Relaxed structures from a DFT study of an N vacancy near the interface of Si4O5N2 on Si(001)

They can include metastable forms and reference structures, such as a clean host or a free molecule. Learned potentials proposed many of the starting structures, and made any amorphous part.

A periodic cell (H6N21O54Si154, net moment 1 μB), relaxed in r2SCAN:
235
Lattice="11.5491 0 0 0 11.5491 0 -0.5436 -0.5228 28.8671" pbc="T T T"
O 10.937 7.34 0.187
O 0.257 11.275 0.293
O 5.124 6.136 0.524
Si 10.178 11.4 0.537
Si 2.249 3.522 0.603
Si 9.341 3.854 0.553
Si 4.526 7.644 0.68
Si 5.279 3.313 0.779
Si 6.148 11.318 0.758
Si 1.77 11.196 0.944
Si 9.481 7.457 1.016
Si 2.247 7.527 1.076
Si 9.583 1.808 1.825
O 5.641 8.124 1.777
Si 5.484 5.305 1.947
Si 1.797 5.453 2.027
Si 9.533 9.566 2.016
Si 1.929 1.702 2.083
Si 5.637 1.544 2.179
Si 9.381 5.516 2.225
Si 5.7 9.67 2.343
Si 1.818 9.398 2.379
Si 7.67 1.803 3.344
Si 11.45 1.819 3.343
Si 11.411 5.531 3.424
Si 7.391 5.627 3.404
Si 3.679 5.549 3.468
Si 11.354 9.447 3.531
Si 7.692 9.617 3.532
Si 3.742 1.69 3.566
Si 3.736 9.574 3.674
Si 7.543 3.704 4.779
Si 11.427 3.661 4.829
Si 3.731 7.516 4.832
Si 11.381 7.477 4.811
Si 7.537 7.576 4.773
Si 11.396 11.448 4.778
Si 7.631 -0.029 4.858
Si 3.733 3.662 4.866
Si 3.686 11.437 5.019
Si 9.524 -0.093 6.216
Si 1.787 3.678 6.212
Si 5.657 3.668 6.211
Si 9.474 3.704 6.172
Si 1.771 7.533 6.168
Si 5.645 7.548 6.195
Si 9.455 7.51 6.17
Si 1.709 11.431 6.234
Si 5.684 11.432 6.226
Si 1.732 9.473 7.525
Si 9.472 9.478 7.518
Si 1.753 1.78 7.599
Si 5.638 1.77 7.6
Si 9.481 1.803 7.589
Si 1.775 5.625 7.564
Si 5.648 5.618 7.557
Si 9.47 5.616 7.568
Si 5.631 9.482 7.553
Si 3.692 1.756 8.929
Si 7.55 1.761 8.948
Si -0.153 5.632 8.94
Si 3.707 5.63 8.927
Si 7.549 5.621 8.942
Si -0.165 9.486 8.908
Si 3.661 9.498 8.875
Si 7.554 9.489 8.909
Si -0.153 1.785 8.963
Si -0.161 -0.158 10.316
Si 3.663 -0.166 10.291
Si 7.529 -0.16 10.322
Si -0.153 3.698 10.307
Si 3.686 3.678 10.275
Si 7.525 3.683 10.283
Si -0.154 7.59 10.281
Si 3.666 7.598 10.26
Si 7.539 7.577 10.275
Si 9.443 3.649 11.618
Si 5.6 3.69 11.64
Si 9.469 7.607 11.627
Si 5.589 7.66 11.612
Si 1.768 -0.168 11.702
Si 5.568 -0.158 11.668
Si 9.46 -0.152 11.684
Si 1.777 3.661 11.66
Si 1.757 7.564 11.669
Si 9.473 5.618 12.847
Si 5.531 5.701 12.86
Si 5.556 1.762 13.025
Si 1.753 5.594 12.983
Si 1.737 1.757 13.08
Si 9.437 1.765 13.059
Si 1.798 9.463 13.095
Si 5.61 9.524 13.116
Si 9.443 9.495 13.076
Si 7.508 5.781 14.056
Si -0.228 5.447 14.26
Si 3.69 5.679 14.331
Si 7.472 1.732 14.388
Si -0.166 9.419 14.41
Si -0.202 1.711 14.457
Si 3.666 1.818 14.451
Si 3.706 9.46 14.538
Si 7.547 9.624 14.521
Si 7.313 3.865 15.3
Si -0.162 7.367 15.548
Si 7.505 7.552 15.609
Si -0.217 -0.241 15.825
Si 3.71 -0.099 15.824
Si -0.285 3.623 15.844
Si 3.602 3.812 15.77
Si 3.714 7.48 15.897
Si 7.597 -0.012 16.06
Si 9.047 3.87 16.766
Si 5.614 4.443 16.83
Si 9.45 7.091 16.811
Si 1.651 6.89 16.939
Si 1.716 0.181 17.03
H 1.706 1.681 17.038
Si 5.756 6.799 16.975
Si 1.677 4.385 17.07
Si 5.551 -0.041 17.312
N 9.239 5.435 17.449
Si 9.639 -0.045 17.493
O 8.289 2.755 17.783
O 1.303 7.848 18.239
O 5.326 10.115 18.219
N 5.619 1.348 18.424
O 6.042 3.947 18.377
O 10.215 1.123 18.53
O 6.248 6.973 18.539
N 9.697 7.643 18.457
O 9.385 10.247 18.496
Si 6.891 2.579 18.615
O 1.934 3.731 18.562
Si 9.634 6.013 18.99
Si 1.797 -0.036 19.367
O 11.072 5.452 19.486
O 3.349 8.683 19.544
Si 9.312 8.95 19.464
Si 4.367 9.951 19.545
N 3.515 -0.085 19.611
Si 1.742 8.39 19.691
Si 4.503 1.336 19.783
Si 7.081 7.053 19.93
Si 10.825 1.342 20.038
N 1.004 1.505 19.961
Si 1.88 3.059 20.039
O 7.418 2.24 20.1
N 7.735 8.653 20.082
N 1.129 10.009 20.062
N 8.427 5.923 20.181
N 3.451 2.55 20.56
O 1.3 7.121 20.693
Si 0.386 5.719 20.837
O 10.314 9.047 20.792
O 5.32 9.701 20.823
O 7.504 -0.359 20.934
O 10.539 0.013 20.901
O 10.113 2.519 20.905
O 1.28 4.316 20.988
H 6.061 6.831 20.967
Si 6.912 9.699 21.141
Si -0.161 10.223 21.188
N 5.335 1.18 21.331
Si 7.018 1.158 21.264
Si 8.945 5.648 21.797
H 2.865 0.567 22.081
Si 3.853 1.646 22.062
N 10.697 5.902 22.059
Si 9.23 2.66 22.286
O 8.605 4.143 22.275
O 7.961 1.655 22.478
O 7.935 6.618 22.629
O 7.077 9.159 22.67
O 0.479 10.443 22.671
Si 7.016 7.711 23.422
O 3.95 2.093 23.627
O 10.159 2.402 23.573
H 1.384 4.911 23.702
Si 10.965 6.199 23.739
O 10.766 7.778 24.098
O 3.385 8.099 24.216
Si 0.991 10.927 24.159
O 2.482 0.011 24.315
N 0.893 5.546 24.318
H 7.22 4.288 24.425
O 9.681 5.539 24.492
Si 4.891 7.514 24.546
O 0.036 0.554 24.716
Si 3.565 1.082 24.885
Si 10.453 1.67 24.982
N 7.816 7.725 24.963
N 0.946 9.472 25.059
N 7.192 4.925 25.208
O 4.713 6.047 25.276
Si 8.425 6.103 25.349
O 4.872 0.265 25.383
Si 2.351 8.549 25.422
Si 10.962 8.781 25.364
O 9.821 9.923 25.507
O 9.175 0.912 25.633
O 5.447 8.586 25.671
O 10.926 2.832 25.993
Si 1.422 5.641 25.968
N 7.223 10.53 26.012
O 3.035 2.001 26.105
Si 5.784 5.154 26.142
Si 7.007 8.817 26.053
O 1.966 7.16 26.189
Si 8.855 11.002 26.267
O 2.541 4.541 26.383
O 3.131 9.583 26.373
Si 5.884 -0.075 26.611
O 10.984 7.946 26.746
N 5.136 3.688 26.756
Si 3.441 3.326 26.988
N 0.065 5.319 27.003
N 8.909 6.225 26.973
O 6.52 1.313 27.185
Si -0.35 3.673 27.34
O 6.303 6.057 27.404
Si 10.506 6.561 27.45
O 7.349 8.399 27.585
Si 6.143 2.751 27.859
Si 3.64 9.72 27.871
O 9.091 11.007 27.875
Si 7.626 6.824 27.963
N 5.021 10.75 27.957
O 0.805 2.86 28.116
O 7.527 3.414 28.383
O 10.002 3.687 28.404
O 4.059 8.222 28.354
H 1.249 7.265 28.563
N 3.255 2.995 28.701
O 2.422 10.396 28.723

A periodic cell (H6N21O54Si154, charge -1), relaxed in r2SCAN:
235
Lattice="11.5491 0 0 0 11.5491 0 -0.5436 -0.5228 28.8671" pbc="T T T"
O 10.847 7.396 0.175
O 0.234 11.3 0.352
Si 2.218 3.506 0.632
Si 9.27 3.872 0.575
O 5.082 6.12 0.562
Si 10.144 11.43 0.563
Si 4.504 7.636 0.733
Si 6.433 11.248 0.714
Si 5.255 3.221 0.807
Si 9.36 7.593 0.934
Si 1.742 11.206 1.004
Si 2.218 7.534 1.116
Si 9.521 1.826 1.843
O 5.604 8.129 1.83
Si 5.433 5.253 1.96
Si 1.749 5.453 2.04
Si 9.472 9.634 2.042
Si 1.902 1.71 2.136
Si 5.61 1.403 2.169
Si 9.272 5.616 2.158
Si 5.656 9.727 2.313
Si 1.785 9.4 2.426
Si 7.607 1.81 3.351
Si 11.401 1.836 3.352
Si 7.332 5.637 3.415
Si 11.322 5.568 3.383
Si 3.633 5.536 3.485
Si 11.306 9.457 3.541
Si 7.626 9.64 3.549
Si 3.745 1.691 3.579
Si 3.726 9.572 3.686
Si 7.51 3.709 4.782
Si 11.37 3.695 4.81
Si 3.698 7.515 4.838
Si 11.339 7.487 4.813
Si 7.494 7.592 4.777
Si 11.363 11.46 4.787
Si 7.603 -0.014 4.875
Si 3.697 3.655 4.882
Si 3.653 11.437 5.03
Si 1.68 -0.112 6.24
Si 5.655 -0.11 6.234
Si 9.497 -0.084 6.227
Si 1.741 3.696 6.203
Si 5.628 3.681 6.218
Si 9.438 3.716 6.178
Si 1.738 7.531 6.167
Si 9.416 7.514 6.172
Si 5.612 7.551 6.204
Si 1.709 9.475 7.523
Si 9.452 9.483 7.52
Si 1.723 1.793 7.593
Si 5.619 1.779 7.604
Si 9.464 1.812 7.595
Si 1.748 5.63 7.568
Si 5.628 5.625 7.567
Si 9.447 5.624 7.574
Si 5.61 9.488 7.558
Si 3.67 1.768 8.922
Si 3.687 5.637 8.929
Si 7.532 5.625 8.949
Si 11.377 5.636 8.947
Si 3.641 9.502 8.873
Si 7.537 9.492 8.912
Si 11.366 9.487 8.908
Si -0.17 1.792 8.967
Si 7.534 1.768 8.952
Si -0.168 -0.155 10.314
Si 3.653 -0.158 10.284
Si 7.523 -0.156 10.323
Si -0.16 3.701 10.312
Si 3.679 3.683 10.274
Si 7.52 3.686 10.289
Si -0.162 7.594 10.284
Si 3.656 7.605 10.261
Si 7.533 7.582 10.281
Si 9.442 3.65 11.624
Si 5.595 3.691 11.641
Si 9.466 7.61 11.631
Si 5.583 7.664 11.612
Si 1.766 -0.165 11.696
Si 5.562 -0.154 11.665
Si 9.459 -0.151 11.684
Si 1.777 3.664 11.659
Si 1.752 7.569 11.671
Si 9.485 5.619 12.849
Si 5.536 5.703 12.858
Si 5.562 1.761 13.026
Si 1.761 5.596 12.979
Si 1.749 1.758 13.074
Si 9.446 1.764 13.061
Si 1.806 9.47 13.093
Si 5.615 9.528 13.116
Si 9.451 9.498 13.078
Si 7.518 5.781 14.048
Si -0.211 5.446 14.26
Si 3.698 5.681 14.327
Si 7.483 1.729 14.388
Si -0.152 9.425 14.409
Si -0.183 1.711 14.451
Si 3.675 1.814 14.452
Si 3.716 9.462 14.54
Si 7.559 9.627 14.519
Si 7.332 3.865 15.292
Si -0.123 7.37 15.54
Si 7.533 7.552 15.6
Si -0.187 -0.234 15.823
Si 3.733 -0.1 15.831
Si -0.26 3.616 15.842
Si 3.614 3.811 15.762
Si 3.736 7.479 15.895
Si 7.624 -0.013 16.064
Si 9.073 3.862 16.752
Si 5.628 4.445 16.811
Si 9.49 7.086 16.787
Si 1.683 6.887 16.948
Si 1.744 0.166 17.045
Si 5.787 6.798 16.962
H 1.73 1.665 17.066
Si 1.703 4.374 17.079
Si 5.582 -0.045 17.316
N 9.299 5.428 17.422
Si 9.68 -0.037 17.492
O 8.308 2.759 17.779
O 5.368 10.107 18.218
O 1.359 7.847 18.253
N 5.653 1.342 18.431
O 6.05 3.95 18.359
N 9.779 7.632 18.427
O 10.241 1.127 18.543
O 6.301 6.959 18.519
O 9.472 10.234 18.476
Si 6.909 2.593 18.61
O 1.977 3.703 18.562
Si 9.714 6.003 18.959
Si 1.842 -0.061 19.383
Si 9.385 8.932 19.435
O 11.147 5.442 19.475
N 3.562 -0.108 19.618
O 3.413 8.665 19.568
Si 4.429 9.935 19.559
Si 1.805 8.373 19.71
Si 4.543 1.316 19.794
Si 7.151 7.04 19.902
Si 10.865 1.323 20.05
N 1.044 1.482 19.971
Si 1.927 3.033 20.043
N 7.799 8.65 20.025
O 7.423 2.299 20.106
N 8.504 5.905 20.136
N 1.188 9.987 20.093
N 3.49 2.518 20.575
O 1.368 7.096 20.701
O 7.562 -0.32 20.813
Si 0.454 5.695 20.838
O 10.369 9.018 20.776
O 5.41 9.695 20.82
O 10.583 -0.016 20.897
O 10.157 2.495 20.928
H 6.153 6.804 20.943
O 1.341 4.293 20.987
Si 7.014 9.728 21.083
Si 7.055 1.17 21.235
Si -0.119 10.196 21.203
N 5.377 1.151 21.338
Si 9.034 5.635 21.749
H 2.92 0.508 22.086
Si 3.893 1.602 22.079
N 10.771 5.86 22.057
O 8.64 4.147 22.247
Si 9.255 2.658 22.296
O 7.99 1.643 22.462
O 8.12 6.695 22.55
O 7.309 9.258 22.614
O 0.482 10.413 22.7
O 5.647 7.377 23.326
Si 7.23 7.798 23.325
O 3.972 2.042 23.643
O 10.144 2.405 23.608
H 1.489 5.025 23.741
Si 10.973 6.168 23.754
O 10.764 7.755 24.076
Si 0.964 10.912 24.198
O 2.453 -0.002 24.338
O 3.258 8.077 24.323
H 7.105 4.317 24.418
N 0.883 5.522 24.38
O 9.673 5.51 24.489
O -0.003 0.539 24.732
Si 4.723 7.464 24.66
Si 3.569 1.039 24.91
N 7.84 7.715 24.91
Si 10.398 1.638 25.011
N 0.891 9.472 25.116
N 7.135 4.933 25.218
O 4.608 5.988 25.342
Si 8.4 6.082 25.326
O 4.859 0.184 25.384
Si 10.913 8.756 25.354
Si 2.266 8.547 25.544
O 9.77 9.89 25.47
O 9.106 0.854 25.603
O 5.427 8.489 25.706
Si 1.378 5.62 26.041
O 3.044 1.977 26.117
O 10.842 2.782 26.055
Si 7.001 8.665 26.137
N 7.198 10.404 26.121
Si 5.739 5.147 26.192
O 1.906 7.141 26.296
Si 8.82 10.948 26.277
O 2.487 4.509 26.452
O 3.077 9.574 26.461
Si 5.853 -0.148 26.645
O 10.935 7.921 26.73
N 5.107 3.673 26.794
Si 3.417 3.299 27.027
N -0.007 5.297 27.03
N 8.842 6.258 26.957
O 6.491 1.279 27.13
Si -0.406 3.649 27.383
O 6.239 6.089 27.429
Si 10.437 6.554 27.455
Si 7.525 7.053 27.8
Si 6.11 2.689 27.864
O 9.146 10.972 27.862
Si 3.627 9.732 27.956
N 5.007 10.726 27.985
O 0.764 2.847 28.147
O 7.493 3.37 28.362
O 4.033 8.211 28.402
O 9.96 3.694 28.454
H 1.193 7.271 28.613
N 3.225 2.949 28.731
O 2.398 10.405 28.793

A periodic cell (H6N21O54Si154, charge +1), relaxed in HSE06:
235
Lattice="11.5491 0 0 0 11.5491 0 -0.5436 -0.5228 28.8671" pbc="T T T"
O 10.906 7.321 0.151
O 3.313 11.298 0.323
O 0.404 11.372 0.316
Si 10.317 11.452 0.542
Si 9.298 3.866 0.571
O 5.153 5.998 0.617
Si 2.203 3.562 0.652
Si 4.574 7.499 0.69
Si 4.94 11.228 0.682
Si 5.192 3.275 0.834
Si 9.445 7.565 0.931
Si 2.274 7.584 1.042
Si 1.855 11.358 1.133
Si 9.578 1.825 1.83
O 5.589 8.072 1.818
Si 1.783 5.52 2.031
Si 9.566 9.631 1.996
Si 5.491 1.456 2.149
Si 5.461 5.216 2.069
Si 1.855 1.835 2.236
Si 9.317 5.601 2.162
Si 5.534 9.641 2.326
Si 1.819 9.429 2.39
Si 7.595 1.725 3.272
Si 11.369 1.871 3.421
Si 7.38 5.614 3.43
Si 11.358 5.59 3.389
Si 7.62 9.657 3.415
Si 3.63 5.552 3.52
Si 11.349 9.465 3.538
Si 3.702 1.721 3.645
Si 3.683 9.551 3.76
Si 7.502 3.654 4.739
Si 7.495 7.612 4.722
Si 7.586 -0.056 4.833
Si 11.37 -0.087 4.794
Si 11.363 3.733 4.841
Si 11.349 7.5 4.815
Si 3.698 3.683 4.928
Si 3.692 7.501 4.891
Si 3.647 11.443 5.062
Si 9.406 7.535 6.146
Si 9.483 -0.101 6.201
Si 1.732 3.697 6.228
Si 5.647 3.679 6.221
Si 9.415 3.704 6.167
Si 1.727 7.532 6.194
Si 5.637 7.56 6.197
Si 5.661 11.431 6.232
Si 1.671 -0.109 6.262
Si 9.42 5.631 7.546
Si 1.708 9.477 7.538
Si 9.447 9.482 7.515
Si 1.719 1.793 7.609
Si 5.628 1.774 7.599
Si 9.457 1.799 7.576
Si 1.744 5.63 7.585
Si 5.651 5.63 7.56
Si 5.618 9.487 7.56
Si 3.677 1.764 8.918
Si 7.54 1.764 8.947
Si 3.699 5.638 8.919
Si 11.355 5.634 8.931
Si 3.648 9.501 8.873
Si 7.542 9.493 8.914
Si 11.359 9.489 8.908
Si 11.366 1.783 8.962
Si 7.537 5.634 8.954
Si -0.171 -0.158 10.314
Si 3.659 -0.16 10.281
Si 7.528 -0.155 10.322
Si -0.171 3.699 10.297
Si 3.688 3.683 10.261
Si 7.527 3.685 10.278
Si -0.17 7.591 10.274
Si 3.663 7.602 10.254
Si 7.537 7.587 10.283
Si 9.442 3.648 11.619
Si 1.776 3.664 11.636
Si 5.602 3.687 11.627
Si 9.468 7.612 11.63
Si 5.586 7.666 11.607
Si 1.767 -0.166 11.687
Si 5.567 -0.156 11.659
Si 9.46 -0.151 11.684
Si 1.751 7.565 11.654
Si 9.489 5.619 12.84
Si 5.542 5.699 12.84
Si 5.568 1.762 13.014
Si 1.762 5.593 12.96
Si 1.752 1.761 13.057
Si 9.449 1.765 13.056
Si 1.808 9.467 13.079
Si 5.62 9.528 13.109
Si 9.454 9.499 13.076
Si 7.52 5.779 14.032
Si -0.205 5.444 14.247
Si 3.702 5.674 14.302
Si -0.176 1.717 14.438
Si 7.485 1.727 14.378
Si 3.68 1.815 14.434
Si -0.146 9.424 14.4
Si 3.718 9.46 14.524
Si 7.56 9.629 14.514
Si 7.336 3.864 15.277
Si -0.115 7.366 15.529
Si 7.536 7.547 15.581
Si 3.619 3.811 15.739
Si -0.177 -0.227 15.805
Si 3.74 -0.099 15.813
Si -0.256 3.621 15.832
Si 3.746 7.47 15.863
Si 7.625 -0.01 16.056
Si 9.071 3.862 16.741
Si 5.63 4.449 16.786
Si 9.492 7.077 16.765
Si 5.79 6.798 16.942
Si 1.701 6.874 16.921
Si 1.753 0.192 17.018
H 1.737 1.692 17.023
Si 1.714 4.371 17.061
Si 5.581 -0.036 17.312
N 9.294 5.427 17.414
Si 9.688 -0.034 17.472
O 8.301 2.758 17.765
O 1.405 7.832 18.231
O 5.366 10.123 18.22
O 6.041 3.952 18.332
N 5.649 1.349 18.428
N 9.77 7.633 18.405
O 9.485 10.234 18.45
O 10.244 1.115 18.541
O 6.293 6.977 18.503
Si 6.902 2.602 18.593
O 1.993 3.714 18.551
Si 9.705 6.011 18.943
Si 1.852 -0.048 19.353
Si 9.399 8.94 19.408
O 11.133 5.451 19.465
N 3.564 -0.098 19.622
O 3.43 8.673 19.586
Si 4.435 9.949 19.56
Si 1.824 8.373 19.684
Si 4.544 1.325 19.788
N 1.054 1.491 19.949
Si 7.149 7.072 19.873
Si 10.879 1.318 20.036
Si 1.931 3.041 20.027
N 7.813 8.672 20.01
N 1.2 9.99 20.049
O 7.406 2.324 20.098
N 8.493 5.934 20.128
N 3.489 2.522 20.584
O 1.366 7.106 20.683
O 10.384 9.027 20.749
O 7.572 -0.294 20.81
Si 0.457 5.707 20.809
O 5.426 9.712 20.819
O 10.626 -0.009 20.913
O 10.159 2.483 20.915
H 6.161 6.853 20.936
O 1.333 4.301 20.971
Si 7.03 9.754 21.055
Si 7.05 1.192 21.219
Si -0.089 10.19 21.167
N 5.374 1.153 21.335
Si 9.026 5.642 21.723
N 10.759 5.876 22.028
H 2.902 0.52 22.101
Si 3.894 1.597 22.073
O 8.653 4.154 22.229
Si 9.254 2.659 22.267
O 7.98 1.663 22.453
O 8.104 6.68 22.577
O 7.341 9.279 22.596
O 0.542 10.362 22.672
Si 7.259 7.834 23.3
O 5.655 7.491 23.393
O 10.142 2.404 23.589
O 4.012 1.99 23.661
H 1.295 4.745 23.704
Si 10.971 6.141 23.712
O 10.797 7.717 24.104
Si 1.007 10.886 24.152
N 0.873 5.444 24.3
O 2.51 -0.069 24.376
H 7.126 4.293 24.401
O 3.297 8.119 24.368
O 9.664 5.503 24.455
O 0.032 0.517 24.658
Si 4.721 7.456 24.678
Si 3.616 0.997 24.919
N 7.799 7.715 24.918
Si 10.449 1.623 24.96
N 0.902 9.466 25.114
N 7.141 4.921 25.192
Si 8.408 6.063 25.298
O 4.91 0.149 25.448
O 4.66 6.031 25.409
Si 10.937 8.728 25.361
Si 2.204 8.481 25.54
O 9.782 9.845 25.485
O 9.171 0.842 25.603
O 5.388 8.539 25.908
O 10.932 2.734 26.019
Si 1.36 5.518 25.952
O 3.101 1.92 26.143
N 7.264 10.411 26.141
Si 5.787 5.115 26.206
O 1.861 7.044 26.19
Si 7.157 8.675 26.193
Si 8.901 10.953 26.285
O 2.494 4.44 26.368
O 3.006 9.358 26.628
Si 5.926 -0.149 26.693
O 10.976 7.908 26.745
N 5.121 3.66 26.807
N 8.892 6.252 26.915
Si 3.422 3.271 27.015
N 0.009 5.241 26.989
O 6.45 1.242 27.311
Si 4.424 9.062 27.264
Si -0.402 3.604 27.357
O 6.329 6.043 27.43
Si 10.49 6.515 27.427
Si 7.61 6.989 27.815
Si 6.082 2.714 27.941
N 5.129 10.451 27.929
O 9.219 10.963 27.872
O 0.729 2.833 28.196
O 4.384 7.788 28.193
O 7.461 3.373 28.435
O 9.907 3.657 28.355
H 1.244 7.288 28.537
N 3.198 2.988 28.725

A periodic cell (H6N21O54Si154, net moment 1 μB), relaxed in HSE06:
235
Lattice="11.5491 0 0 0 11.5491 0 -0.5436 -0.5228 28.8671" pbc="T T T"
O 10.914 7.263 0.17
O 0.375 11.342 0.307
O 3.264 11.287 0.258
Si 10.284 11.399 0.508
Si 9.307 3.833 0.576
O 5.172 6.031 0.572
Si 4.604 7.548 0.591
Si 4.905 11.232 0.562
Si 2.201 3.558 0.657
Si 5.187 3.289 0.831
Si 9.477 7.417 1.015
Si 2.302 7.588 1
Si 1.835 11.339 1.101
Si 9.555 1.775 1.815
O 5.586 8.094 1.769
Si 5.474 5.253 2.024
Si 1.812 5.53 2.02
Si 9.55 9.559 1.965
Si 5.461 1.435 2.105
Si 1.844 1.815 2.222
Si 9.395 5.495 2.245
Si 5.526 9.672 2.245
Si 1.821 9.416 2.368
Si 7.565 1.709 3.247
Si 11.357 1.851 3.404
Si 7.392 5.599 3.414
Si 11.423 5.555 3.432
Si 7.604 9.651 3.375
Si 3.66 5.567 3.501
Si 11.342 9.445 3.51
Si 3.698 1.717 3.624
Si 3.696 9.561 3.719
Si 7.489 3.639 4.724
Si 7.494 7.609 4.696
Si 7.579 -0.07 4.809
Si 11.36 7.494 4.814
Si 11.366 11.441 4.776
Si 3.704 3.684 4.904
Si 11.386 3.694 4.855
Si 3.701 7.516 4.869
Si 3.645 11.439 5.041
Si 9.413 3.697 6.149
Si 9.405 7.533 6.129
Si 9.477 -0.109 6.182
Si 1.753 3.68 6.231
Si 5.643 3.669 6.213
Si 1.739 7.534 6.185
Si 5.641 7.556 6.182
Si 1.671 11.431 6.245
Si 5.658 11.424 6.217
Si 5.647 5.625 7.548
Si 9.416 5.627 7.53
Si 1.71 9.475 7.533
Si 5.618 9.482 7.55
Si 9.444 9.479 7.503
Si 1.729 1.778 7.606
Si 5.625 1.764 7.591
Si 9.455 1.792 7.561
Si 1.747 5.627 7.573
Si 3.679 1.754 8.921
Si 7.538 1.761 8.938
Si 3.697 5.635 8.914
Si 7.533 5.632 8.943
Si 11.352 5.634 8.916
Si 3.649 9.499 8.869
Si 7.539 9.493 8.906
Si 11.357 9.488 8.899
Si 11.366 1.781 8.95
Si -0.174 -0.157 10.308
Si 3.659 -0.165 10.286
Si 7.525 -0.156 10.317
Si -0.175 3.7 10.286
Si 3.683 3.68 10.259
Si 7.522 3.685 10.27
Si -0.175 7.59 10.266
Si 3.659 7.6 10.252
Si 7.532 7.586 10.275
Si 1.768 3.667 11.634
Si 5.598 3.69 11.625
Si 9.438 3.651 11.611
Si 9.463 7.614 11.624
Si 5.583 7.667 11.605
Si 1.761 -0.165 11.688
Si 5.567 -0.154 11.662
Si 9.457 -0.148 11.68
Si 1.745 7.567 11.652
Si 9.482 5.621 12.835
Si 5.537 5.701 12.841
Si 5.563 1.767 13.017
Si 1.755 5.597 12.963
Si 1.742 1.765 13.059
Si 9.442 1.77 13.052
Si 1.798 9.468 13.082
Si 5.615 9.529 13.11
Si 9.447 9.501 13.073
Si 7.516 5.783 14.033
Si -0.217 5.455 14.249
Si 3.697 5.682 14.307
Si -0.189 1.722 14.443
Si 7.481 1.736 14.382
Si 3.671 1.824 14.434
Si -0.158 9.429 14.405
Si 3.711 9.465 14.526
Si 7.555 9.632 14.515
Si 7.334 3.874 15.286
Si -0.135 7.374 15.54
Si 7.533 7.549 15.583
Si 3.615 3.82 15.746
Si -0.194 -0.223 15.815
Si 3.725 -0.09 15.812
Si -0.267 3.633 15.831
Si 3.74 7.477 15.872
Si 7.614 -0.004 16.057
Si 9.066 3.877 16.756
Si 5.629 4.454 16.8
Si 9.476 7.088 16.796
Si 1.687 6.89 16.925
Si 1.739 0.199 17.023
H 1.723 1.699 17.016
Si 5.791 6.806 16.952
Si 1.702 4.387 17.058
Si 5.566 -0.025 17.309
N 9.282 5.437 17.442
Si 9.671 -0.032 17.493
O 8.299 2.76 17.765
O 1.378 7.848 18.232
O 5.347 10.132 18.207
O 6.047 3.953 18.343
N 5.64 1.358 18.422
N 9.734 7.649 18.434
O 1.965 3.731 18.546
O 6.316 6.996 18.5
O 9.443 10.244 18.473
O 10.236 1.112 18.557
Si 6.903 2.597 18.6
Si 9.684 6.025 18.978
Si 1.837 -0.031 19.361
Si 9.369 8.956 19.448
O 11.119 5.476 19.486
Si 4.414 9.965 19.549
N 3.551 -0.078 19.61
O 3.408 8.69 19.559
Si 1.804 8.39 19.686
Si 4.533 1.344 19.786
Si 7.138 7.079 19.9
N 1.041 1.508 19.95
Si 1.913 3.063 20.025
Si 10.868 1.329 20.055
O 7.418 2.29 20.093
N 7.791 8.682 20.066
N 1.187 10.008 20.057
N 8.481 5.946 20.166
N 3.478 2.551 20.559
O 1.356 7.124 20.685
Si 0.439 5.729 20.836
O 10.377 9.05 20.769
O 5.388 9.73 20.81
O 7.548 -0.308 20.899
O 10.63 0.008 20.946
O 10.142 2.5 20.915
H 6.124 6.834 20.922
O 1.314 4.316 20.971
Si 6.98 9.743 21.121
Si 7.041 1.196 21.25
Si -0.087 10.202 21.201
N 5.36 1.193 21.332
Si 9.008 5.681 21.777
H 2.891 0.567 22.084
Si 3.876 1.65 22.064
N 10.749 5.911 22.056
Si 9.258 2.68 22.284
O 8.662 4.176 22.26
O 7.971 1.7 22.469
O 8.086 6.726 22.611
O 7.191 9.243 22.658
O 0.564 10.357 22.693
O 5.556 7.307 23.216
Si 7.1 7.779 23.348
O 3.968 2.08 23.635
O 10.18 2.401 23.575
Si 10.958 6.19 23.745
H 1.143 4.641 23.797
Si 4.231 6.645 23.864
O 3.101 7.824 24.026
O 10.864 7.767 24.125
Si 1.062 10.877 24.179
O 2.552 -0.033 24.343
N 0.838 5.443 24.331
H 7.183 4.23 24.442
O 9.611 5.611 24.459
O 0.084 0.519 24.662
Si 3.619 1.064 24.899
Si 10.501 1.626 24.955
N 7.596 7.729 24.987
N 7.11 4.931 25.162
N 1.012 9.461 25.155
O 4.592 6.003 25.335
Si 8.333 6.117 25.325
O 4.961 0.308 25.398
Si 2.346 8.387 25.362
Si 11.018 8.757 25.404
O 9.856 9.875 25.492
O 9.226 0.864 25.599
O 10.994 2.758 25.989
Si 1.354 5.543 25.978
N 7.26 10.538 26.03
O 3.069 1.957 26.129
Si 5.735 5.147 26.141
O 1.889 7.059 26.184
Si 6.91 8.833 26.167
O 3.431 9.239 26.169
Si 8.908 10.962 26.25
O 2.475 4.453 26.39
Si 5.947 -0.045 26.656
N 5.106 3.694 26.811
O 10.973 7.898 26.766
N 8.886 6.188 26.929
Si 3.415 3.29 27.018
N 0.014 5.244 27.021
Si 4.753 9.027 27.058
O 6.502 1.33 27.306
Si -0.397 3.602 27.352
O 6.3 6.088 27.355
Si 10.475 6.506 27.434
O 7.515 8.385 27.627
O 9.198 10.99 27.849
Si 6.081 2.773 27.945
N 5.1 10.556 27.853
Si 7.647 6.786 27.955
O 4.376 7.887 28.136
O 0.714 2.828 28.217
O 9.877 3.586 28.311
O 7.423 3.468 28.515
H 1.213 7.296 28.521
N 3.19 2.992 28.727
